Relaxed surfaces of Zr3P (Pnma)

Miller indices refer to the conventional cell with roughly a = 6.7 Å, b = 8.4 Å, c = 5.5 Å. A slab's termination, or an adsorbate's site, needn't be the most stable one. Unless it was free, the lattice is the bulk crystal's, which may come from another functional.

A (110) slab (8 P and 24 Zr atoms), relaxed in PBEsol:
32
Lattice="5.4474 0 0 0 10.7298 0 0 0 24.0442" pbc="T T F"
P 2.122 2.173 7.544
Zr 0.714 10.674 7.58
Zr 2.013 4.756 7.978
Zr 4.767 2.818 8.217
Zr 4.777 5.937 8.175
Zr 2.142 7.998 8.166
P 4.966 8.539 8.635
Zr 3.444 0.058 8.658
P 0.456 4.377 10.111
Zr 1.973 2.196 10.186
Zr 0.73 6.969 10.623
Zr 0.647 10.1 10.556
Zr 3.337 4.969 10.773
Zr 3.473 8.106 10.806
Zr 4.708 2.147 11.28
P 3.205 10.7 11.298
P 2.242 6.527 12.746
Zr 0.739 4.35 12.764
Zr 1.975 9.121 13.239
Zr 2.111 1.529 13.271
Zr 4.718 10.258 13.421
Zr 4.8 7.127 13.488
P 4.992 2.12 13.933
Zr 3.475 4.301 13.858
Zr 2.003 6.439 15.387
P 0.482 8.688 15.409
Zr 0.681 3.679 15.827
Zr 0.67 0.561 15.87
Zr 3.306 9.229 15.879
Zr 3.435 1.741 16.066
P 3.325 4.324 16.5
Zr 4.734 6.553 16.465

A (010) slab (8 P and 24 Zr atoms), relaxed in PBEsol with the first 10 atoms held:
32
Lattice="5.4474 0 0 0 6.7978 0 0 0 29.8929" pbc="T T F"
Zr 4.71 2.12 13.361
Zr 3.461 5.519 13.361
Zr 1.986 1.279 14.091
Zr 0.738 4.678 14.091
Zr 4.82 0.154 15.802
P 0.479 2.653 15.802
Zr 3.351 3.553 15.802
P 2.244 6.051 15.802
Zr 1.986 1.279 17.512
Zr 0.738 4.678 17.512
P 0.399 2.648 7.54
P 2.325 6.047 7.54
Zr 4.755 0.225 7.6
Zr 3.416 3.624 7.6
Zr 1.996 1.284 9.148
Zr 0.728 4.683 9.148
Zr 4.679 2.135 9.974
Zr 3.492 5.534 9.974
Zr 2.089 3.249 11.64
Zr 0.635 6.648 11.64
P 3.179 0.756 11.656
P 4.992 4.155 11.656
Zr 4.698 2.129 18.249
Zr 3.474 5.528 18.249
P 3.197 0.754 19.958
Zr 2.085 3.225 19.983
P 4.974 4.153 19.958
Zr 0.638 6.624 19.983
Zr 4.685 2.147 21.635
Zr 3.486 5.546 21.635
Zr 1.921 1.26 22.317
Zr 0.803 4.659 22.317

A (122) slab (20 P and 60 Zr atoms), relaxed in PBEsol:
80
Lattice="9.9293 0 0 -2.9885 14.3382 0 0 0 24.9001" pbc="T T F"
P 3.564 1.217 7.681
Zr 1.714 9.559 7.75
Zr -0.122 4.281 7.897
Zr -0.825 7.75 7.923
Zr 1.11 12.899 7.886
Zr 4.729 3.558 8.047
Zr 6.259 0.816 8.078
P 2.492 4.971 8.122
Zr 4.099 7.055 8.1
Zr 3.99 11.59 8.201
P 5.442 13.751 8.303
Zr -1.679 14.309 8.285
P 7.369 3.207 8.546
Zr -1.017 10.727 8.454
Zr 6.769 5.776 8.896
Zr 6.009 9.343 8.939
Zr 1.912 2.833 9.617
Zr 9.064 1.492 9.725
Zr 1.025 6.449 9.766
P 0.404 9.095 9.933
Zr 6.728 12.149 9.919
P -0.528 12.778 10.092
Zr 4.058 0.605 10.183
Zr 3.14 8.699 10.304
Zr 1.727 11.351 10.318
Zr 3.888 5.154 10.448
P 5.375 7.317 10.515
Zr 8.824 4.387 10.639
Zr 8.093 7.913 10.624
P 4.45 11 10.729
Zr 3.861 13.695 10.737
Zr 6.032 2.922 10.854
Zr 1.065 0.002 11.773
Zr -1.144 10.734 11.796
P 0.485 2.663 11.91
Zr 6 9.313 12.128
Zr 6.69 5.742 12.236
Zr 1.742 4.967 12.448
P -0.528 6.359 12.353
Zr 1.079 8.501 12.381
P 5.444 0.875 12.547
Zr 3.175 2.266 12.452
Zr 0.849 13.07 12.519
Zr 8.155 1.492 12.664
Zr 5.857 12.259 12.772
P 4.431 4.571 12.99
Zr 3.851 7.231 13.127
Zr 3.072 10.838 13.104
Zr 8.813 4.312 14.046
Zr 7.995 7.877 14.163
P 7.407 10.572 14.171
Zr 6.021 2.846 14.261
Zr 3.764 13.658 14.276
P 6.482 14.255 14.385
Zr 1.028 2.08 14.452
Zr 0.201 10.221 14.582
Zr -1.213 12.872 14.596
Zr 0.858 6.628 14.717
P 2.455 8.794 14.808
Zr 5.128 9.422 14.981
P 1.523 12.477 14.967
Zr 3.891 0.785 15.134
Zr 5.781 5.741 15.175
Zr 3.004 4.4 15.283
Zr 8.076 1.457 16.004
Zr 5.848 12.229 15.961
P 7.476 4.027 16.354
Zr 2.945 10.844 16.446
Zr 3.607 7.263 16.615
P 6.415 7.821 16.597
Zr -2.062 9.982 16.699
Zr 0.817 0.179 16.8
P 2.424 2.263 16.778
Zr 8.586 6.418 16.822
Zr 0.187 3.675 16.853
Zr 5.038 2.952 17.003
Zr 0.817 8.673 17.014
Zr 2.753 13.822 16.977
P 1.352 6.016 17.219
Zr 0.213 12.012 17.15

A (011) slab (12 P and 36 Zr atoms), relaxed in PBEsol:
48
Lattice="6.7978 0 0 0 9.9293 0 0 0 27.8304" pbc="T T F"
Zr 4.68 2.914 7.518
Zr 5.516 7.878 7.518
P 5.957 0.6 7.899
P 4.24 5.565 7.899
Zr 1.259 2.134 8.473
Zr 2.14 7.099 8.473
Zr 6.582 4.842 8.888
Zr 3.615 9.807 8.888
Zr 3.252 4.074 9.921
Zr 0.147 9.039 9.921
Zr 5.509 1.973 10.179
Zr 4.688 6.937 10.179
P 0.791 3.439 10.88
P 2.607 8.404 10.88
Zr 2.12 1.181 11.186
Zr 1.279 6.146 11.186
Zr 5.528 4.734 12.055
Zr 4.669 9.698 12.055
P 4.141 2.474 12.388
P 6.056 7.439 12.388
Zr 2.127 4.061 13.092
Zr 1.272 9.026 13.092
Zr 6.644 1.873 13.296
Zr 3.553 6.838 13.296
Zr 3.245 1.067 14.534
Zr 0.154 6.031 14.534
Zr 4.671 3.844 14.739
Zr 5.526 8.808 14.739
P 0.742 0.466 15.442
P 2.657 5.431 15.442
Zr 1.27 3.171 15.775
Zr 2.129 8.135 15.775
Zr 5.518 1.759 16.645
Zr 4.678 6.724 16.645
P 6.006 4.465 16.95
P 4.19 9.43 16.95
Zr 2.11 0.967 17.651
Zr 1.289 5.932 17.651
Zr 3.546 3.83 17.909
Zr 6.651 8.795 17.909
Zr 0.216 3.062 18.942
Zr 3.183 8.027 18.942
Zr 4.658 0.806 19.358
Zr 5.539 5.771 19.358
P 2.558 2.34 19.932
P 0.841 7.305 19.932
Zr 1.282 0.026 20.312
Zr 2.117 4.991 20.312

A (001) slab (8 P and 24 Zr atoms), relaxed in PBEsol:
32
Lattice="6.7978 0 0 0 8.3017 0 0 0 24.9361" pbc="T T F"
P 0.693 6.226 7.666
Zr 5.49 4.643 7.788
Zr 5.49 7.809 7.788
Zr 4.032 2.075 7.882
Zr 2.233 4.484 8.765
Zr 2.233 7.969 8.765
Zr 0.02 2.075 9.271
P 4.146 6.226 9.394
P 2.585 2.075 10.08
Zr 6.672 6.226 10.359
Zr 4.631 0.386 10.531
Zr 4.631 3.765 10.531
Zr 1.26 0.376 11.637
Zr 1.26 3.775 11.637
Zr 3.266 6.226 11.854
P 6.03 2.075 12.03
P 0.768 6.226 12.906
Zr 3.532 2.075 13.082
Zr 5.538 4.526 13.299
Zr 5.538 7.926 13.299
Zr 2.167 4.537 14.405
Zr 2.167 7.915 14.405
Zr 0.126 2.075 14.577
P 4.213 6.226 14.856
P 2.652 2.075 15.542
Zr 6.778 6.226 15.665
Zr 4.564 0.333 16.171
Zr 4.564 3.818 16.171
Zr 1.308 0.492 17.148
Zr 1.308 3.659 17.148
Zr 2.766 6.226 17.054
P 6.105 2.075 17.27

A (101) slab (12 P and 36 Zr atoms), relaxed in PBEsol:
48
Lattice="8.3017 0 0 0 8.7112 0 0 0 26.9669" pbc="T T F"
Zr 6.226 3.627 7.753
Zr 4.61 1.073 7.853
Zr 7.842 1.073 7.853
Zr 2.075 7.905 8.051
P 2.075 5.377 8.479
Zr 4.558 6.481 8.878
Zr 7.894 6.481 8.878
P 2.075 1.609 8.999
Zr 0.361 3.566 9.437
Zr 3.79 3.566 9.437
P 6.226 8.523 9.45
P 6.226 4.772 10.088
Zr 0.393 0.169 10.579
Zr 3.757 0.169 10.579
Zr 6.226 2.163 10.722
Zr 2.075 6.308 10.984
Zr 6.226 7.296 11.777
Zr 2.075 2.722 11.926
Zr 4.511 4.701 12.111
Zr 7.942 4.701 12.111
P 2.075 0.093 12.648
Zr 4.523 1.266 13.243
Zr 7.93 1.266 13.243
P 2.075 5.037 13.388
P 6.226 3.284 13.579
Zr 0.372 7.055 13.724
Zr 3.779 7.055 13.724
P 6.226 8.228 14.319
Zr 0.36 3.62 14.856
Zr 3.791 3.62 14.856
Zr 6.226 5.599 15.041
Zr 2.075 1.025 15.19
Zr 6.226 2.013 15.983
Zr 2.075 6.158 16.245
Zr 4.544 8.152 16.388
Zr 7.908 8.152 16.388
P 2.075 3.549 16.879
Zr 4.511 4.755 17.53
Zr 7.941 4.755 17.53
P 2.075 8.51 17.517
P 6.226 6.712 17.968
Zr 0.407 1.84 18.089
Zr 3.743 1.84 18.089
P 6.226 2.944 18.488
Zr 6.226 0.416 18.916
Zr 0.459 7.248 19.114
Zr 3.692 7.248 19.114
Zr 2.075 4.694 19.214

A (121) slab (16 P and 48 Zr atoms), relaxed in PBEsol:
64
Lattice="8.7112 0 0 -1.8983 11.8827 0 0 0 26.7498" pbc="T T F"
P 6.821 11.621 7.701
Zr 7.563 2.039 7.834
P 1.928 11.077 8.091
Zr 2.303 8.501 8.221
Zr 2.1 1.149 8.391
Zr 4.626 10.564 8.675
Zr 5.764 4.424 8.757
Zr -0.197 6.795 8.818
Zr 5.596 7.638 9.034
Zr -0.525 9.867 9.184
Zr 5.098 1.335 9.296
Zr 0.629 3.704 9.485
P 3.27 3.261 9.674
Zr 3.193 5.99 9.655
Zr 8.517 0.543 10.245
P 7.049 2.739 10.357
P 3.571 8.596 10.458
Zr 2.136 10.83 10.701
P 7.331 8.04 10.983
Zr 7.426 5.397 11.151
Zr 1.246 7.6 11.356
Zr 5.577 9.957 11.511
Zr 2.446 1.477 11.593
Zr 5.027 3.711 11.708
Zr 2.139 4.582 11.941
Zr 4.805 6.84 12.122
Zr 6.004 0.781 12.305
Zr -0.218 10.167 12.349
Zr -0.214 2.884 12.577
P 8.632 0.235 12.858
Zr 3.179 9.351 13.12
P 1.785 11.624 13.322
P 0.113 5.492 13.428
Zr 7.431 7.766 13.63
P 3.876 4.999 13.892
Zr 4.01 2.349 14.173
Zr 6.503 4.453 14.444
Zr 2.117 6.949 14.401
Zr 5.804 10.276 14.628
Zr 1.658 0.652 14.808
Zr 7.481 1.523 15.042
Zr 1.351 3.757 15.157
Zr 5.032 7.159 15.239
Zr 0.652 9.517 15.394
Zr 3.184 11.72 15.599
P 3.278 9.077 15.767
Zr -0.237 6.287 16.049
P 7.039 8.521 16.292
P 5.459 2.495 16.393
Zr 3.99 4.691 16.505
P 0.526 1.973 17.075
Zr -1.295 11.127 17.095
Zr 3.168 1.53 17.265
Zr 7.41 3.898 17.454
Zr 2.423 7.25 17.566
Zr 5.013 9.478 17.716
Zr 2.096 10.321 17.932
Zr 6.744 0.81 17.993
Zr 5.983 6.553 18.075
Zr 1.697 4.085 18.358
Zr -0.405 8.615 18.529
P -0.03 6.04 18.659
Zr 4.945 3.194 18.916
P 3.788 5.495 19.049

A (201) slab (16 P and 48 Zr atoms), relaxed in PBEsol:
64
Lattice="8.3017 0 0 0 12.8416 0 0 0 26.1324" pbc="T T F"
P 6.226 2.051 7.777
Zr 6.226 9.856 7.756
P 2.075 11.71 7.968
Zr 4.528 12.826 8.062
Zr 7.924 12.826 8.062
Zr 6.226 4.642 8.562
Zr 4.636 7.366 8.633
Zr 7.817 7.366 8.633
Zr 0.343 2.792 8.8
Zr 3.808 2.792 8.8
Zr 2.075 5.514 9.392
Zr 0.397 10.232 9.392
Zr 3.754 10.232 9.392
P 2.075 8.155 9.551
P 6.226 11.602 9.66
Zr 2.075 0.526 10.025
Zr 6.226 1.69 10.446
P 6.226 6.612 10.565
P 2.075 3.268 10.782
Zr 4.525 4.592 11.009
Zr 7.928 4.592 11.009
Zr 6.226 9.28 11.006
Zr 0.39 7.389 11.544
Zr 3.761 7.389 11.544
Zr 4.515 12.137 11.596
Zr 7.937 12.137 11.596
Zr 2.075 10.238 12.052
Zr 0.371 2.016 12.41
Zr 3.78 2.016 12.41
P 6.226 3.314 12.621
P 2.075 0.018 12.704
Zr 2.075 4.984 12.875
Zr 6.226 6.305 13.258
P 6.226 11.271 13.429
P 2.075 7.976 13.511
Zr 4.522 9.273 13.722
Zr 7.93 9.273 13.722
Zr 6.226 1.051 14.081
Zr 0.364 11.994 14.536
Zr 3.786 11.994 14.536
Zr 4.541 3.9 14.589
Zr 7.912 3.9 14.589
Zr 2.075 2.009 15.127
Zr 0.374 6.697 15.124
Zr 3.777 6.697 15.124
P 6.226 8.022 15.351
P 2.075 4.677 15.567
Zr 2.075 9.6 15.687
Zr 6.226 10.763 16.108
P 2.075 12.529 16.473
P 6.226 3.134 16.582
Zr 4.548 1.058 16.74
Zr 7.905 1.058 16.74
Zr 6.226 5.775 16.74
Zr 4.494 8.497 17.332
Zr 7.959 8.497 17.332
Zr 0.485 3.923 17.5
Zr 3.666 3.923 17.5
Zr 2.075 6.647 17.571
Zr 0.377 11.305 18.07
Zr 3.773 11.305 18.07
P 6.226 12.421 18.164
Zr 2.075 1.434 18.377
P 2.075 9.239 18.355

A (021) slab (16 P and 48 Zr atoms), relaxed in PBEsol:
64
Lattice="6.7978 0 0 0 13.6972 0 0 0 28.3824" pbc="T T F"
Zr 4.799 13.479 7.633
Zr 1.168 12.423 8.241
Zr 0.15 1.51 8.287
P 4.15 8.403 8.28
Zr 5.433 10.715 8.613
P 2.685 0.791 8.789
Zr 6.411 7.293 8.931
Zr 5.611 4.324 9.181
Zr 2.083 9.691 9.25
Zr 2.132 3.338 9.763
Zr 3.317 6.418 9.783
P 6.031 13.128 9.835
Zr 4.666 1.712 10.22
P 0.785 5.497 10.438
Zr 3.525 12.257 10.419
Zr 4.689 9.024 10.843
Zr 1.274 0.705 10.998
Zr 0.188 11.142 11.302
P 4.146 4.15 11.37
Zr 1.277 7.998 11.508
Zr 5.569 6.339 11.892
Zr 6.672 3.274 12.03
P 2.639 10.232 11.983
Zr 5.492 13.669 12.479
Zr 2.151 5.381 12.642
Zr 3.237 2.144 12.948
P 6.085 8.834 13.082
Zr 2.118 12.686 13.222
Zr 4.671 11.058 13.535
P 0.738 1.233 13.646
Zr 3.572 7.942 13.703
Zr 4.701 4.644 14.104
Zr 1.302 10.102 14.278
Zr 0.173 6.803 14.679
P 4.136 13.512 14.737
Zr 1.272 3.687 14.847
Zr 5.517 2.059 15.161
P 2.686 5.911 15.301
Zr 6.636 12.601 15.434
Zr 5.55 9.364 15.74
Zr 2.093 1.076 15.903
P 6.038 4.513 16.4
Zr 3.273 11.471 16.353
Zr 2.17 8.407 16.491
Zr 4.676 6.747 16.874
P 0.748 10.596 17.012
Zr 3.587 3.603 17.08
Zr 4.673 0.343 17.385
Zr 1.29 5.721 17.539
P 4.184 9.248 17.945
Zr 0.126 2.489 17.964
Zr 1.267 13.033 18.162
P 2.632 1.618 18.547
Zr 6.716 8.328 18.599
Zr 5.531 11.408 18.619
Zr 5.482 5.055 19.132
Zr 2.212 10.421 19.202
Zr 3.012 7.452 19.452
P 6.084 0.257 19.593
Zr 2.034 4.03 19.77
Zr 4.567 2.322 20.142
P 0.751 6.342 20.102
Zr 3.549 13.235 20.095
Zr 1.4 1.266 20.749

A (301) slab (20 P and 60 Zr atoms), relaxed in PBEsol:
80
Lattice="8.3017 0 0 0 17.6996 0 0 0 24.4507" pbc="T T F"
P 6.226 3.005 7.545
Zr 4.578 8.487 7.681
Zr 7.875 8.487 7.681
Zr 0.273 11.476 7.824
Zr 3.878 11.476 7.824
Zr 6.226 5.76 7.926
P 6.226 12.799 7.929
Zr 4.533 0.962 8.13
Zr 7.92 0.962 8.13
Zr 2.075 14.491 8.182
P 2.075 17.437 8.174
Zr 6.226 15.62 8.347
Zr 0.339 3.91 8.442
Zr 3.812 3.91 8.442
P 2.075 9.57 8.463
Zr 2.075 6.804 8.628
P 6.226 7.987 9.629
Zr 6.226 10.665 9.644
Zr 4.52 13.545 9.804
Zr 7.932 13.545 9.804
P 6.226 0.043 9.901
Zr 2.075 1.803 9.938
Zr 0.401 16.414 10.004
Zr 3.75 16.414 10.004
Zr 6.226 3.131 10.213
P 2.075 4.735 10.302
Zr 4.517 6.074 10.337
Zr 7.935 6.074 10.337
Zr 2.075 11.768 10.439
Zr 0.397 8.955 10.487
Zr 3.754 8.955 10.487
P 2.075 14.477 10.766
Zr 4.524 0.947 11.72
Zr 7.929 0.947 11.72
P 6.226 13.102 11.792
Zr 6.226 15.793 11.78
Zr 0.373 3.738 12.099
Zr 3.778 3.738 12.099
P 6.226 5.044 12.123
Zr 2.075 6.788 12.108
Zr 6.226 8.109 12.343
P 2.075 9.853 12.328
Zr 4.524 11.158 12.352
Zr 7.928 11.158 12.352
P 2.075 1.795 12.659
Zr 0.373 13.95 12.73
Zr 3.778 13.95 12.73
Zr 2.075 16.803 12.67
P 6.226 0.42 13.685
Zr 6.226 3.129 14.011
Zr 4.547 5.942 13.963
Zr 7.905 5.942 13.963
Zr 0.367 8.823 14.114
Zr 3.784 8.823 14.114
P 6.226 10.161 14.149
Zr 2.075 11.766 14.237
Zr 4.552 16.182 14.447
Zr 7.9 16.182 14.447
Zr 6.226 13.094 14.513
Zr 0.369 1.352 14.647
Zr 3.782 1.352 14.647
P 2.075 14.854 14.55
Zr 2.075 4.232 14.807
P 2.075 6.91 14.822
Zr 6.226 8.093 15.823
P 6.226 5.327 15.987
Zr 4.49 10.986 16.009
Zr 7.963 10.986 16.009
Zr 2.075 16.977 16.103
Zr 6.226 0.406 16.269
Zr 0.382 13.935 16.321
Zr 3.769 13.935 16.321
P 6.226 15.159 16.277
P 2.075 2.098 16.522
Zr 2.075 9.137 16.525
Zr 4.424 3.421 16.627
Zr 8.029 3.421 16.627
Zr 0.427 6.409 16.77
Zr 3.724 6.409 16.77
P 2.075 11.892 16.906

A (111) slab (12 P and 36 Zr atoms), relaxed in PBEsol:
48
Lattice="8.7112 0 0 3.4064 9.3267 0 0 0 26.4178" pbc="T T F"
Zr 2.184 1.198 7.747
Zr 7.582 4.865 8.128
Zr 5.669 7.356 8.324
P 8.793 2.542 8.645
Zr 11.943 9.208 8.672
Zr 2.114 4.248 8.959
Zr 9.364 6.981 9.198
P 3.886 2.308 9.273
P 3.299 6.634 9.514
Zr 5.131 4.675 9.792
Zr 6.54 1.874 9.951
Zr 7.462 9.149 10.144
P 7.076 6.367 10.299
Zr 1.404 1.49 10.756
Zr 8.498 4.191 10.834
Zr 5.053 7.706 11.304
Zr 10.882 8.595 11.259
Zr 4.041 2.851 11.829
Zr 2.447 5.527 11.865
P 5.437 0.635 12.329
Zr 8.502 7.22 12.343
Zr 5.983 5.126 12.812
Zr 7.437 2.322 12.856
P 0.483 0.299 13.002
P 8.618 4.792 13.415
Zr 1.664 2.769 13.561
Zr 6.524 9.292 13.606
P 3.664 4.456 14.089
Zr 4.005 7.198 14.074
Zr 5.06 2.241 14.589
Zr 10.06 8.891 14.552
Zr 7.454 6.712 15.113
Zr 10.336 5.823 15.159
Zr 0.604 0.9 15.584
Zr 7.697 3.601 15.662
P 5.432 8.051 16.119
Zr 5.045 5.269 16.274
Zr 2.561 3.217 16.466
Zr 3.971 0.417 16.626
P 9.208 7.784 16.904
P 5.216 2.784 17.145
Zr 3.143 7.437 17.22
Zr 6.987 0.843 17.459
Zr 9.276 5.21 17.746
P 9.02 2.55 17.773
Zr 6.838 7.062 18.094
Zr 1.519 0.226 18.29
Zr 6.918 3.893 18.67

A (010) slab (24 P and 72 Zr atoms), relaxed in PBEsol:
96
Lattice="6.7978 0 0 0 16.3422 0 0 0 32.3333" pbc="T T F"
Zr 1.317 14.401 7.607
Zr 4.716 15.56 7.607
Zr 2.216 0.722 8.316
Zr 5.499 1.896 8.349
Zr 2.101 11.722 8.349
Zr 5.615 12.896 8.316
Zr 6.424 4.562 9.875
Zr 3.025 9.056 9.875
P 4.163 0.427 9.998
P 0.763 2.155 9.968
Zr 3.32 3.267 10.006
P 4.1 5.781 9.97
P 0.702 7.837 9.97
Zr 6.719 10.352 10.006
P 4.162 11.464 9.968
P 0.764 13.191 9.998
Zr 3.269 14.233 9.951
Zr 6.668 15.728 9.951
Zr 2.033 6.16 11.494
Zr 5.432 7.459 11.494
Zr 2.14 0.722 11.696
Zr 5.556 1.935 11.661
Zr 2.157 11.683 11.661
Zr 5.539 12.896 11.696
Zr 1.262 3.454 12.336
Zr 4.661 10.164 12.336
Zr 4.677 4.691 12.4
Zr 1.278 8.928 12.4
Zr 1.289 14.379 12.44
Zr 4.688 15.581 12.44
P 2.618 4.984 14.03
Zr 0.142 6.096 14.044
Zr 3.541 7.523 14.044
P 6.017 8.635 14.03
Zr 0.162 0.608 14.145
Zr 3.553 2.104 14.092
P 6.065 3.192 14.094
P 2.667 10.427 14.094
Zr 0.155 11.515 14.092
Zr 3.561 13.011 14.145
P 6.067 14.098 14.146
P 2.668 15.863 14.146
Zr 1.286 3.463 15.793
Zr 4.658 4.701 15.759
Zr 1.259 8.917 15.759
Zr 4.685 10.155 15.793
Zr 1.291 14.36 15.852
Zr 4.69 15.6 15.852
Zr 5.512 1.984 16.541
Zr 2.108 6.189 16.481
Zr 5.506 7.429 16.481
Zr 2.113 11.635 16.541
Zr 2.14 0.746 16.574
Zr 5.539 12.872 16.574
P 0.732 2.256 18.239
Zr 3.244 3.344 18.241
Zr 6.635 4.84 18.188
P 4.13 5.927 18.187
P 0.731 7.692 18.187
Zr 3.236 8.779 18.188
Zr 6.643 10.275 18.241
P 4.131 11.363 18.239
P 4.18 0.464 18.304
P 0.781 13.155 18.304
Zr 3.257 14.267 18.289
Zr 6.656 15.694 18.289
Zr 2.121 0.757 19.934
Zr 2.11 6.208 19.893
Zr 5.509 7.41 19.893
Zr 5.52 12.862 19.934
Zr 5.536 1.993 19.997
Zr 2.137 11.625 19.997
Zr 4.658 4.725 20.637
Zr 1.259 8.893 20.637
Zr 1.242 3.512 20.673
Zr 4.641 10.106 20.673
Zr 1.366 14.331 20.84
Zr 4.765 15.63 20.84
Zr 3.478 2.181 22.328
P 2.635 5.02 22.335
P 6.034 8.598 22.335
Zr 0.079 11.438 22.328
P 6.035 3.293 22.365
Zr 0.13 6.061 22.382
Zr 3.529 7.557 22.382
P 2.636 10.326 22.365
P 6.096 13.952 22.364
P 2.697 16.008 22.364
Zr 0.374 0.885 22.458
Zr 3.772 12.734 22.458
Zr 1.298 3.551 23.985
Zr 4.582 4.725 24.017
Zr 1.183 8.893 24.017
Zr 4.697 10.067 23.985
Zr 2.082 6.23 24.726
Zr 5.481 7.389 24.726
